Relaxed structures: Fm-3m Pd(111) on P-6m2 GaSe(0001)

7 cells of Pd(111) on 4 of GaSe(0001), with [12-3] along [11-20]; the film is strained by +3.1% and +3.1% in the plane and −2.7% along its normal. The learned potential PET-MAD placed the film on the substrate, for up to three pairs of terminations. DFT then relaxed up to 6 Å on each side of the interface, with the rest of the substrate held and the rest of the film rigid, and the same atoms of each slab alone.

The interface (Ga32Pd42Se32), relaxed in r2SCAN+rVV10:
106
Lattice="7.5196 0 0 -3.7598 6.5122 0 0 0 56" pbc="T T F"
Se 1.879 1.089 7.023
Se 5.638 1.089 7.023
Se -0.001 4.345 7.023
Se 3.759 4.345 7.023
Ga 3.757 0.003 8.185
Ga 7.517 0.003 8.185
Ga 1.877 3.259 8.185
Ga 5.637 3.259 8.185
Ga 0.001 0 10.626
Ga 3.761 0 10.626
Ga -1.879 3.256 10.626
Ga 1.881 3.256 10.626
Se 1.88 1.085 11.787
Se 5.64 1.085 11.787
Se 0 4.341 11.787
Se 3.76 4.341 11.787
Se 0 0 15.054
Se 3.76 0 15.054
Se -1.88 3.256 15.054
Se 1.88 3.256 15.054
Ga 0 2.171 16.211
Ga 3.76 2.171 16.211
Ga -1.88 5.427 16.211
Ga 1.88 5.427 16.211
Ga 0 2.171 18.642
Ga 3.76 2.171 18.642
Ga -1.88 5.427 18.642
Ga 1.88 5.427 18.642
Se 0 0 19.8
Se 3.76 0 19.8
Se -1.88 3.256 19.8
Se 1.88 3.256 19.8
Se 1.88 1.085 23.066
Se 5.64 1.085 23.066
Se 0 4.341 23.066
Se 3.76 4.341 23.066
Ga 0 0 24.225
Ga 3.76 0 24.225
Ga -1.88 3.256 24.225
Ga 1.88 3.256 24.225
Ga 0 0 26.657
Ga 3.76 0 26.657
Ga -1.88 3.256 26.657
Ga 1.88 3.256 26.657
Se 1.88 1.085 27.815
Se 5.64 1.085 27.815
Se 0 4.341 27.815
Se 3.76 4.341 27.815
Se 0 0 31.082
Se 3.76 0 31.082
Se -1.88 3.256 31.082
Se 1.88 3.256 31.082
Ga 0.006 2.168 32.234
Ga 3.753 2.167 32.234
Ga -1.881 5.434 32.234
Ga 1.88 5.427 32.24
Ga 0.04 2.13 34.678
Ga 3.707 2.154 34.677
Ga 1.884 5.427 34.691
Ga -1.866 5.473 34.676
Se 5.639 3.252 35.753
Se 3.777 0.013 35.938
Se 1.855 3.263 35.94
Se 3.769 6.486 35.942
Pd 5.062 0.487 38.121
Pd 0.219 1.397 38.103
Pd 2.921 2.373 38.104
Pd 0.781 4.195 38.116
Pd 3.472 5.144 38.121
Pd -1.343 6.058 38.103
Pd 5.613 3.276 38.153
Pd 6.661 0.184 40.327
Pd 1.849 1.104 40.32
Pd 4.515 2.042 40.322
Pd -0.293 2.948 40.321
Pd 2.403 3.913 40.326
Pd -2.434 4.838 40.323
Pd 0.24 5.735 40.326
Pd 3.457 0.796 42.49
Pd 6.137 1.73 42.492
Pd 1.311 2.657 42.489
Pd 3.999 3.592 42.492
Pd -0.839 4.512 42.492
Pd 1.846 5.448 42.495
Pd -2.988 6.38 42.49
Pd 5.07 0.488 44.651
Pd 0.236 1.419 44.651
Pd 2.921 2.349 44.651
Pd 5.607 3.279 44.651
Pd 0.773 4.209 44.651
Pd 3.458 5.14 44.651
Pd -1.376 6.07 44.651
Pd 6.682 0.177 46.809
Pd 1.848 1.107 46.809
Pd 4.533 2.037 46.809
Pd -0.301 2.967 46.809
Pd 2.385 3.898 46.809
Pd -2.449 4.828 46.809
Pd 0.236 5.758 46.809
Pd 3.46 0.799 48.993
Pd 6.146 1.729 48.993
Pd 1.311 2.659 48.993
Pd 3.997 3.59 48.993
Pd -0.837 4.52 48.993
Pd 1.849 5.45 48.993
Pd -2.986 6.381 48.993

The strained slab of Fm-3m Pd(111) alone (Pd42), relaxed in r2SCAN+rVV10:
42
Lattice="7.5196 0 0 -3.7598 6.5122 0 0 0 24" pbc="T T F"
Pd 5.066 0.495 6.579
Pd 0.231 1.423 6.578
Pd 2.915 2.354 6.578
Pd 5.602 3.285 6.579
Pd 0.768 4.215 6.578
Pd 3.453 5.145 6.579
Pd -1.379 6.075 6.579
Pd 6.675 0.182 8.764
Pd 1.841 1.112 8.764
Pd 4.526 2.043 8.764
Pd -0.308 2.972 8.763
Pd 2.378 3.902 8.764
Pd -2.456 4.834 8.764
Pd 0.23 5.764 8.764
Pd 3.454 0.799 10.92
Pd 6.139 1.73 10.92
Pd 1.304 2.659 10.92
Pd 3.99 3.59 10.92
Pd -0.843 4.521 10.919
Pd 1.842 5.45 10.92
Pd -2.992 6.381 10.92
Pd 5.067 0.487 13.08
Pd 0.233 1.417 13.08
Pd 2.919 2.348 13.08
Pd 5.604 3.278 13.08
Pd 0.77 4.208 13.08
Pd 3.456 5.138 13.08
Pd -1.378 6.069 13.08
Pd 6.679 0.175 15.237
Pd 1.845 1.106 15.237
Pd 4.531 2.036 15.237
Pd -0.303 2.966 15.237
Pd 2.382 3.897 15.237
Pd -2.452 4.827 15.237
Pd 0.234 5.757 15.237
Pd 3.457 0.798 17.422
Pd 6.143 1.728 17.422
Pd 1.309 2.658 17.422
Pd 3.995 3.588 17.422
Pd -0.84 4.519 17.422
Pd 1.846 5.449 17.422
Pd -2.988 6.379 17.422

The interface (Ga32Pd42Se32), relaxed in r2SCAN+rVV10:
106
Lattice="7.5196 0 0 -3.7598 6.5122 0 0 0 56" pbc="T T F"
Se -0.001 0.003 7.012
Se 3.759 0.003 7.012
Se -1.881 3.259 7.012
Se 1.879 3.259 7.012
Ga -0.002 2.173 8.174
Ga 3.758 2.173 8.174
Ga -1.882 5.429 8.174
Ga 1.878 5.429 8.174
Ga 0.001 2.171 10.615
Ga 3.761 2.171 10.615
Ga -1.879 5.427 10.615
Ga 1.881 5.427 10.615
Se 0 0 11.776
Se 3.76 0 11.776
Se -1.88 3.256 11.776
Se 1.88 3.256 11.776
Se 1.88 1.085 15.042
Se 5.64 1.085 15.042
Se 0 4.341 15.042
Se 3.76 4.341 15.042
Ga 0 0 16.201
Ga 3.76 0 16.201
Ga -1.88 3.256 16.201
Ga 1.88 3.256 16.201
Ga 0 0 18.633
Ga 3.76 0 18.633
Ga -1.88 3.256 18.633
Ga 1.88 3.256 18.633
Se 1.88 1.085 19.791
Se 5.64 1.085 19.791
Se 0 4.341 19.791
Se 3.76 4.341 19.791
Se 0 0 23.058
Se 3.76 0 23.058
Se -1.88 3.256 23.058
Se 1.88 3.256 23.058
Ga 0 2.171 24.215
Ga 3.76 2.171 24.215
Ga -1.88 5.427 24.215
Ga 1.88 5.427 24.215
Ga 0 2.171 26.646
Ga 3.76 2.171 26.646
Ga -1.88 5.427 26.646
Ga 1.88 5.427 26.646
Se 0 0 27.804
Se 3.76 0 27.804
Se -1.88 3.256 27.804
Se 1.88 3.256 27.804
Se 1.88 1.085 31.071
Se 5.64 1.085 31.071
Se 0 4.341 31.071
Se 3.76 4.341 31.071
Ga -1.88 3.257 32.231
Ga 1.877 3.263 32.223
Ga 0.004 6.509 32.227
Ga 3.752 6.509 32.226
Ga 1.834 3.295 34.668
Ga 5.601 3.285 34.684
Ga -0.01 6.477 34.675
Ga 3.655 6.505 34.668
Se 1.823 1.082 35.763
Se 5.556 1.117 35.925
Se 3.71 4.357 35.922
Se -0.037 4.327 35.958
Pd 6.413 0.234 38.123
Pd 4.276 2.056 38.109
Pd -0.554 3.004 38.125
Pd 2.148 3.928 38.106
Pd -2.725 4.857 38.143
Pd -0.05 5.777 38.113
Pd 1.591 1.139 38.158
Pd 3.192 0.813 40.329
Pd 5.874 1.783 40.334
Pd 1.042 2.697 40.332
Pd 3.71 3.599 40.334
Pd -1.139 4.559 40.338
Pd 1.569 5.48 40.33
Pd -3.282 6.422 40.332
Pd 4.782 0.522 42.499
Pd -0.054 1.458 42.501
Pd 2.63 2.377 42.502
Pd 5.314 3.316 42.505
Pd 0.481 4.246 42.5
Pd 3.168 5.176 42.499
Pd -1.672 6.109 42.501
Pd 6.388 0.216 44.66
Pd 1.554 1.146 44.66
Pd 4.24 2.076 44.66
Pd -0.594 3.007 44.66
Pd 2.091 3.937 44.66
Pd -2.743 4.867 44.66
Pd -0.057 5.798 44.66
Pd 3.166 0.835 46.818
Pd 5.852 1.765 46.818
Pd 1.018 2.695 46.818
Pd 3.703 3.626 46.818
Pd -1.131 4.556 46.818
Pd 1.555 5.486 46.818
Pd -3.279 6.416 46.818
Pd 4.779 0.526 49.003
Pd -0.055 1.457 49.003
Pd 2.63 2.387 49.003
Pd 5.316 3.317 49.003
Pd 0.482 4.248 49.003
Pd 3.167 5.178 49.003
Pd -1.667 6.108 49.003
